Relaxed structures: Pmc21 ScAlN2(010) [wurtzite (10-10)] on Fddd Ag2SeO4(011)

3 cells of ScAlN2(010) on 1 of Ag2SeO4(011), with [10-1] along [100]; the film is strained by +2.6% and −2.1% in the plane and −0.1% along its normal. The learned potential PET-MAD placed the film on the substrate, for up to three pairs of terminations. DFT then relaxed up to 6 Å on each side of the interface, with the rest of the substrate held and the rest of the film rigid, and the same atoms of each slab alone.

The interface (24 Ag, 24 Al, 48 N, 48 O, 24 Sc and 12 Se atoms), relaxed in r2SCAN+rVV10:
180
Lattice="5.9573 0 0 0 8.2914 0 0 0 60.48" pbc="T T F"
O 0.469 3.708 7.123
O 0.989 7.856 7.121
Ag 2.938 0.35 7.632
Ag 4.484 4.503 7.638
O 4.939 1.056 8.194
O 2.476 5.207 8.184
Se 1.495 3.872 8.395
Se 5.93 8.019 8.402
O 2.473 2.545 8.55
O 4.957 6.689 8.569
O 0.647 4.029 9.823
O 0.832 8.184 9.823
Ag 4.545 2.665 9.92
Ag 2.879 6.81 9.92
Ag 1.508 1.816 10.983
Ag 5.94 5.958 10.984
O 3.529 0.468 11.13
O 3.917 4.615 11.129
O 5.404 1.95 12.319
O 2.043 6.096 12.319
Se 4.468 0.583 12.494
Se 2.979 4.729 12.494
O 2.043 3.361 12.669
O 5.404 7.507 12.669
O 3.532 0.706 13.867
O 3.914 4.852 13.867
Ag 0 3.542 13.97
Ag 1.489 7.688 13.97
Ag 2.979 2.66 15.067
Ag 4.468 6.806 15.067
O 0.936 1.351 15.17
O 0.554 5.497 15.17
O 5.022 2.841 16.368
O 2.425 6.987 16.368
Se 0 1.474 16.543
Se 1.489 5.619 16.543
O 5.022 0.106 16.718
O 2.425 4.252 16.718
O 0.936 1.597 17.916
O 0.554 5.742 17.916
Ag 2.979 0.287 18.019
Ag 4.468 4.433 18.019
Ag 1.489 3.551 19.116
Ag 0 7.697 19.116
O 3.532 2.241 19.219
O 3.914 6.387 19.219
O 5.404 3.732 20.417
O 2.043 7.878 20.417
Se 4.468 2.364 20.592
Se 2.979 6.51 20.592
O 5.404 0.997 20.767
O 2.043 5.143 20.767
O 3.532 2.487 21.965
O 3.914 6.633 21.965
Ag 1.489 1.178 22.068
Ag 0 5.324 22.068
Ag 4.468 0.296 23.165
Ag 2.979 4.441 23.165
O 0.936 3.132 23.268
O 0.554 7.278 23.268
O 2.425 0.477 24.466
O 5.022 4.623 24.466
Se 0 3.255 24.641
Se 1.489 7.401 24.641
O 5.022 1.888 24.816
O 2.425 6.033 24.816
O 1.025 3.405 25.925
O 0.482 7.493 25.962
Ag 3.05 2.222 26.087
Ag 4.419 6.201 26.196
Ag 5.432 0.994 27.202
Ag 1.065 5.201 27.303
O 3.403 4.372 27.545
O 1.81 1.155 27.835
O 3.84 7.696 28.146
O 5.65 3.091 28.224
O 1.252 6.906 28.742
Se 2.33 8.155 28.709
Se 4.329 3.916 28.833
O 4.914 5.202 29.683
O 3.51 2.91 29.838
Ag 5.18 8.19 30.031
Ag 0.904 2.951 30.087
O 2.453 0.292 30.313
Sc 3.205 1.892 31.86
Sc 4.944 4.815 31.904
Sc 1.427 7.388 31.973
N 5.473 0.327 32.081
N 1.472 3.065 32.106
N 3.267 5.977 32.168
Al 0.111 1.984 32.901
N 4.498 3.073 32.949
Al 2.019 4.72 32.916
N 0.453 5.809 32.956
Al 4.133 7.507 32.964
N 2.592 0.335 33.06
N 0.52 1.674 34.7
N 2.483 4.427 34.705
N 4.529 7.207 34.75
Al 2.078 0.615 34.819
Al 4.043 3.358 34.765
Al 0.097 6.115 34.79
N 3.357 1.786 35.718
N 5.324 4.531 35.7
N 1.385 7.296 35.705
Sc 5.146 0.551 35.773
Sc 1.157 3.298 35.765
Sc 3.167 6.054 35.753
Sc 3.16 1.919 37.842
Sc 5.145 4.682 37.842
Sc 1.174 7.446 37.842
N 5.34 0.396 37.889
N 1.369 3.16 37.889
N 3.354 5.923 37.889
Al 0.091 1.974 38.801
Al 2.077 4.738 38.801
Al 4.062 7.502 38.801
N 2.517 0.289 38.91
N 4.503 3.053 38.91
N 0.531 5.817 38.91
N 0.531 1.674 40.588
N 2.517 4.438 40.588
N 4.503 7.202 40.588
Al 2.076 0.593 40.698
Al 4.062 3.357 40.698
Al 0.09 6.12 40.698
N 3.352 1.78 41.612
N 5.338 4.544 41.612
N 1.367 7.308 41.612
Sc 5.148 0.536 41.658
Sc 1.176 3.3 41.658
Sc 3.162 6.064 41.658
Sc 3.16 1.919 43.749
Sc 5.145 4.682 43.749
Sc 1.174 7.446 43.749
N 5.34 0.396 43.796
N 1.369 3.16 43.796
N 3.354 5.923 43.796
Al 0.091 1.974 44.708
Al 2.077 4.738 44.708
Al 4.062 7.502 44.708
N 2.517 0.289 44.817
N 4.503 3.053 44.817
N 0.531 5.817 44.817
N 0.531 1.674 46.495
N 2.517 4.438 46.495
N 4.503 7.202 46.495
Al 2.076 0.593 46.605
Al 4.062 3.357 46.605
Al 0.09 6.12 46.605
N 3.352 1.78 47.519
N 5.338 4.544 47.519
N 1.367 7.308 47.519
Sc 5.148 0.536 47.565
Sc 1.176 3.3 47.565
Sc 3.162 6.064 47.565
Sc 3.165 1.921 49.65
Sc 5.151 4.685 49.65
Sc 1.179 7.449 49.65
N 5.341 0.398 49.695
N 1.369 3.162 49.695
N 3.355 5.926 49.695
Al 0.089 1.984 50.582
Al 2.075 4.747 50.582
Al 4.06 7.511 50.582
N 2.518 0.295 50.694
N 4.504 3.059 50.694
N 0.532 5.822 50.694
N 0.535 1.673 52.383
N 2.521 4.436 52.383
N 4.507 7.2 52.383
Al 2.111 0.574 52.52
Al 4.097 3.337 52.52
Al 0.126 6.101 52.52
N 3.414 1.733 53.346
N 5.4 4.497 53.346
N 1.429 7.261 53.346
Sc 5.114 0.562 53.363
Sc 1.142 3.326 53.363
Sc 3.128 6.09 53.363

The strained slab of Pmc21 ScAlN2(010) [wurtzite (10-10)] alone (24 Al, 48 N and 24 Sc atoms), relaxed in r2SCAN+rVV10:
96
Lattice="5.9573 0 0 0 8.2914 0 0 0 34.56" pbc="T T F"
N 5.396 0.351 6.638
Sc 3.12 1.942 6.598
N 1.425 3.115 6.638
Sc 5.106 4.706 6.598
N 3.411 5.878 6.638
Sc 1.135 7.47 6.598
Al 0.114 1.96 7.458
Al 2.1 4.723 7.458
Al 4.086 7.487 7.458
N 2.507 0.294 7.59
N 4.493 3.058 7.59
N 0.522 5.822 7.59
N 0.519 1.68 9.283
N 2.505 4.443 9.283
N 4.491 7.207 9.283
Al 2.06 0.605 9.396
Al 4.046 3.369 9.396
Al 0.074 6.132 9.396
Sc 5.137 0.542 10.332
N 3.346 1.777 10.285
Sc 1.165 3.306 10.332
N 5.332 4.541 10.285
Sc 3.151 6.07 10.332
N 1.36 7.305 10.285
Sc 3.149 1.92 12.417
Sc 5.135 4.684 12.417
Sc 1.164 7.448 12.417
N 5.33 0.398 12.465
N 1.358 3.162 12.465
N 3.344 5.925 12.465
Al 0.081 1.976 13.377
Al 2.066 4.74 13.377
Al 4.052 7.504 13.377
N 2.507 0.291 13.486
N 4.493 3.055 13.486
N 0.521 5.819 13.486
N 0.521 1.676 15.164
N 2.506 4.44 15.164
N 4.492 7.203 15.164
Al 2.066 0.595 15.274
Al 4.052 3.358 15.274
Al 0.08 6.122 15.274
Sc 5.137 0.538 16.234
N 3.342 1.782 16.188
Sc 1.166 3.302 16.234
N 5.328 4.546 16.188
Sc 3.151 6.066 16.234
N 1.357 7.31 16.188
Sc 3.149 1.92 18.324
Sc 5.135 4.684 18.324
Sc 1.164 7.448 18.324
N 5.33 0.398 18.372
N 1.358 3.162 18.372
N 3.344 5.925 18.372
Al 0.081 1.976 19.284
Al 2.066 4.74 19.284
Al 4.052 7.504 19.284
N 2.507 0.291 19.393
N 4.493 3.055 19.393
N 0.521 5.819 19.393
N 0.521 1.676 21.071
N 2.506 4.44 21.071
N 4.492 7.203 21.071
Al 2.066 0.595 21.181
Al 4.052 3.358 21.181
Al 0.08 6.122 21.181
Sc 5.137 0.538 22.141
N 3.342 1.782 22.095
Sc 1.166 3.302 22.141
N 5.328 4.546 22.095
Sc 3.151 6.066 22.141
N 1.357 7.31 22.095
Sc 3.154 1.923 24.225
Sc 5.14 4.687 24.225
Sc 1.169 7.451 24.225
N 5.331 0.4 24.271
N 1.359 3.164 24.271
N 3.345 5.928 24.271
Al 0.079 1.986 25.158
Al 2.064 4.749 25.158
Al 4.05 7.513 25.158
N 2.508 0.297 25.269
N 4.493 3.061 25.269
N 0.522 5.824 25.269
N 0.525 1.675 26.959
N 2.511 4.438 26.959
N 4.496 7.202 26.959
Al 2.101 0.575 27.096
Al 4.087 3.339 27.096
Al 0.115 6.103 27.096
Sc 5.103 0.564 27.939
N 3.404 1.735 27.921
Sc 1.132 3.328 27.939
N 5.39 4.499 27.921
Sc 3.118 6.091 27.939
N 1.418 7.263 27.921
